Relaxed structures: P-3m1 PtS2(0001) on Fd-3m ZnGa2O4(111)

6 cells of PtS2(0001) on 2 of ZnGa2O4(111), with [1-100] along [1-10]; the film is strained by −4.5% and −4.5% in the plane and +6.6% along its normal. The learned potential PET-MAD placed the film on the substrate, for up to three pairs of terminations. DFT then relaxed up to 6 Å on each side of the interface, with the rest of the substrate held and the rest of the film rigid, and the same atoms of each slab alone.

The interface (32 Ga, 64 O, 30 Pt, 60 S and 16 Zn atoms), relaxed in r2SCAN+rVV10:
202
Lattice="-2.9424 5.0964 0 -8.8272 -5.0964 0 0 0 60.48" pbc="T T F"
Ga -5.886 3.393 7.682
Zn -5.973 -3.449 8.383
Zn -2.861 1.744 8.416
O -2.982 -0.127 8.527
O -7.248 2.604 8.544
O -4.54 2.577 8.535
O -10.18 -2.481 8.745
O -7.443 -2.467 8.701
O -8.798 -0.116 8.703
O -0.044 -0.025 8.835
O -5.845 0.022 8.851
Ga -8.789 -3.37 9.694
Ga -7.383 -0.867 9.675
Ga -10.254 -0.83 9.691
Ga -4.491 -0.826 9.878
Ga -5.906 1.618 9.879
Ga -4.317 4.302 9.907
O -2.935 -1.694 10.726
O -8.808 -1.688 10.832
O -7.503 -4.332 10.971
O -5.855 -1.556 11.008
O -7.217 0.804 11.009
O -4.504 0.796 10.986
O -1.366 0.766 11.01
O -2.961 3.531 11.011
Zn -5.932 -3.425 11.637
Zn -2.898 1.725 11.672
Ga -8.792 -5.076 12.213
Ga -5.921 -0.02 12.239
Zn -8.835 -1.703 12.76
Zn -2.934 -1.694 12.819
O -8.827 -3.553 13.489
O -10.433 -0.772 13.489
O -7.222 -0.772 13.489
O -4.548 -0.772 13.489
O -1.337 -0.772 13.489
O -5.885 1.544 13.489
O -5.885 -3.398 13.599
O -2.942 1.699 13.599
Ga -7.356 -4.247 14.636
Ga -5.885 -1.699 14.636
Ga -7.356 0.849 14.636
Ga -4.414 0.849 14.636
Ga -1.471 0.849 14.636
Ga -2.942 3.398 14.636
O -5.885 0 15.672
O 0 0 15.672
O -7.222 -2.626 15.782
O -4.548 -2.626 15.782
O -8.827 0.155 15.782
O -2.942 0.155 15.782
O -4.279 2.471 15.782
O -1.606 2.471 15.782
Zn -8.827 -1.699 16.437
Zn -2.942 -1.699 16.437
Ga -5.885 -3.398 17.038
Ga -2.942 1.699 17.038
Zn -5.885 0 17.639
Zn 0 0 17.639
O -7.222 -4.169 18.294
O -5.885 -1.854 18.294
O -7.49 0.927 18.294
O -4.279 0.927 18.294
O -1.605 0.927 18.294
O -2.942 3.243 18.294
O -8.827 -1.699 18.404
O -2.942 -1.699 18.404
Ga -7.356 -2.548 19.441
Ga -4.414 -2.548 19.441
Ga -8.827 0 19.441
Ga -2.942 0 19.441
Ga -4.414 2.548 19.441
Ga -1.471 2.548 19.441
O -5.885 -3.398 20.477
O -2.942 1.699 20.477
O -8.827 -3.243 20.587
O -10.164 -0.927 20.587
O -7.49 -0.927 20.587
O -4.279 -0.927 20.587
O -1.605 -0.927 20.587
O -5.885 1.854 20.587
Zn -5.891 -0.004 21.237
Zn -8.822 -5.093 21.314
Ga -2.908 -1.679 21.825
Ga -8.865 -1.72 21.86
Zn -5.928 -3.423 22.409
Zn -2.899 1.724 22.437
O -10.156 -2.464 23.128
O -7.483 -2.478 23.079
O -4.309 -2.488 23.056
O -8.83 -0.144 23.079
O -2.944 -0.143 23.071
O -4.539 2.618 23.071
O -5.89 -0.003 23.265
O -0.008 -0.002 23.268
Ga -7.429 -0.892 24.161
Ga -4.351 -0.871 24.161
Ga -5.872 1.764 24.161
Ga -8.843 -3.415 24.385
Ga -10.324 -0.855 24.386
Ga -1.453 -0.836 24.383
O -2.985 -1.722 25.22
O -8.782 -1.674 25.269
O -7.457 -4.306 25.376
O -5.864 -1.559 25.431
O -7.222 0.795 25.429
O -4.536 0.779 25.419
O -1.382 0.778 25.4
O -2.965 3.519 25.399
Zn -2.894 1.733 25.74
Zn -8.871 1.67 25.77
Ga -5.879 0.001 26.358
S -8.853 -5.045 28.271
S -8.828 -1.644 28.325
S -5.872 -3.372 28.416
S -2.958 -1.697 28.395
S -2.973 1.724 28.369
S -5.88 0.007 28.59
Pt -10.809 -1.643 29.633
Pt -7.879 -3.366 29.657
Pt -1.96 0.035 29.668
Pt -4.884 -1.708 29.79
Pt -7.886 0.009 29.76
Pt -4.889 1.746 29.768
S -9.819 -3.353 30.96
S -9.862 0.021 30.986
S -3.908 3.461 30.996
S -6.908 -1.703 31.072
S -3.887 0.026 31.081
S -6.867 1.722 31.107
S -8.841 -5.058 33.982
S -5.899 -3.359 33.982
S -8.841 -1.661 33.982
S -2.956 -1.661 33.982
S -5.899 0.038 33.982
S -2.956 1.737 33.982
Pt -7.861 -3.358 35.303
Pt -10.804 -1.659 35.303
Pt -4.919 -1.659 35.303
Pt -7.861 0.04 35.303
Pt -1.977 0.04 35.303
Pt -4.919 1.739 35.303
S -9.824 -3.357 36.624
S -6.881 -1.658 36.624
S -9.824 0.04 36.624
S -3.939 0.04 36.624
S -6.881 1.739 36.624
S -3.939 3.438 36.624
S -8.841 -5.058 39.411
S -5.899 -3.359 39.411
S -8.841 -1.661 39.411
S -2.956 -1.661 39.411
S -5.899 0.038 39.411
S -2.956 1.737 39.411
Pt -7.861 -3.358 40.732
Pt -10.804 -1.659 40.732
Pt -4.919 -1.659 40.732
Pt -7.861 0.04 40.732
Pt -1.977 0.04 40.732
Pt -4.919 1.739 40.732
S -9.824 -3.357 42.054
S -6.881 -1.658 42.054
S -9.824 0.04 42.054
S -3.939 0.04 42.054
S -6.881 1.739 42.054
S -3.939 3.438 42.054
S -8.841 -5.058 44.841
S -5.899 -3.359 44.841
S -8.841 -1.661 44.841
S -2.956 -1.661 44.841
S -5.899 0.038 44.841
S -2.956 1.737 44.841
Pt -7.861 -3.358 46.161
Pt -10.804 -1.659 46.161
Pt -4.919 -1.659 46.161
Pt -7.861 0.04 46.161
Pt -1.977 0.04 46.161
Pt -4.919 1.739 46.161
S -9.824 -3.357 47.483
S -6.881 -1.658 47.483
S -9.824 0.04 47.483
S -3.939 0.04 47.483
S -6.881 1.739 47.483
S -3.939 3.438 47.483
S -5.905 -3.369 50.251
S -8.848 -1.67 50.251
S -2.963 -1.67 50.251
S -5.905 0.029 50.251
S -0.02 0.029 50.251
S -2.963 1.727 50.251
Pt -7.867 -3.371 51.562
Pt -4.925 -1.672 51.562
Pt -7.867 0.027 51.562
Pt -1.982 0.027 51.562
Pt -4.925 1.726 51.562
Pt -1.982 3.425 51.562
S -6.887 -1.67 52.894
S -9.829 0.028 52.894
S -3.945 0.028 52.894
S -6.887 1.727 52.894
S -1.002 1.727 52.894
S -3.945 3.426 52.894

The strained slab of P-3m1 PtS2(0001) alone (30 Pt and 60 S atoms), relaxed in r2SCAN+rVV10:
90
Lattice="-2.9424 5.0964 0 -8.8272 -5.0964 0 0 0 38.4" pbc="T T F"
S -8.825 -5.059 6.993
S -5.883 -3.36 6.992
S -8.826 -1.662 6.993
S -2.941 -1.662 6.993
S -5.883 0.037 6.992
S -2.941 1.736 6.993
Pt -7.844 -3.36 8.317
Pt -10.787 -1.662 8.317
Pt -4.902 -1.662 8.317
Pt -7.845 0.037 8.317
Pt -1.96 0.037 8.317
Pt -4.903 1.736 8.317
S -9.806 -3.36 9.625
S -6.864 -1.661 9.625
S -9.806 0.037 9.625
S -3.922 0.037 9.625
S -6.864 1.736 9.625
S -3.922 3.434 9.625
S -8.831 -5.06 12.446
S -5.889 -3.361 12.446
S -8.831 -1.662 12.446
S -2.947 -1.662 12.446
S -5.889 0.036 12.446
S -2.947 1.735 12.446
Pt -7.852 -3.36 13.767
Pt -10.794 -1.661 13.767
Pt -4.909 -1.661 13.767
Pt -7.852 0.038 13.767
Pt -1.967 0.038 13.767
Pt -4.909 1.737 13.767
S -9.814 -3.359 15.089
S -6.872 -1.66 15.089
S -9.814 0.039 15.089
S -3.929 0.039 15.089
S -6.872 1.737 15.089
S -3.929 3.436 15.089
S -8.831 -5.06 17.876
S -5.889 -3.361 17.876
S -8.831 -1.662 17.876
S -2.947 -1.662 17.876
S -5.889 0.036 17.876
S -2.947 1.735 17.876
Pt -7.852 -3.36 19.196
Pt -10.794 -1.661 19.196
Pt -4.909 -1.661 19.196
Pt -7.852 0.038 19.196
Pt -1.967 0.038 19.196
Pt -4.909 1.737 19.196
S -9.814 -3.359 20.518
S -6.872 -1.66 20.518
S -9.814 0.039 20.518
S -3.929 0.039 20.518
S -6.872 1.737 20.518
S -3.929 3.436 20.518
S -8.831 -5.06 23.305
S -5.889 -3.361 23.305
S -8.831 -1.662 23.305
S -2.947 -1.662 23.305
S -5.889 0.036 23.305
S -2.947 1.735 23.305
Pt -7.852 -3.36 24.626
Pt -10.794 -1.661 24.626
Pt -4.909 -1.661 24.626
Pt -7.852 0.038 24.626
Pt -1.967 0.038 24.626
Pt -4.909 1.737 24.626
S -9.814 -3.359 25.948
S -6.872 -1.66 25.948
S -9.814 0.039 25.948
S -3.929 0.039 25.948
S -6.872 1.737 25.948
S -3.929 3.436 25.948
S -8.838 -5.07 28.716
S -5.895 -3.371 28.716
S -8.838 -1.672 28.716
S -2.953 -1.672 28.716
S -5.895 0.027 28.716
S -2.953 1.726 28.716
Pt -7.857 -3.372 30.026
Pt -10.8 -1.674 30.026
Pt -4.915 -1.674 30.026
Pt -7.857 0.025 30.026
Pt -1.973 0.025 30.026
Pt -4.915 1.724 30.026
S -9.82 -3.371 31.359
S -6.877 -1.672 31.359
S -9.82 0.027 31.359
S -3.935 0.026 31.359
S -6.877 1.725 31.359
S -3.935 3.424 31.359
